Relaxed crystal structures

BaNd2ZnS5 (I4/mcm), relaxed in r2SCAN:
{"group": "I4/mcm", "cell": {"a": 7.893, "c": 13.627}, "sites": [["Ba", "4a", 0, 0, 0.25], ["Nd", "8h", 0.1621, 0.6621, 0], ["Zn", "4b", 0, 0.5, 0.25], ["S", "4c", 0, 0, 0], ["S", "16l", 0.149, 0.649, 0.3654]]}
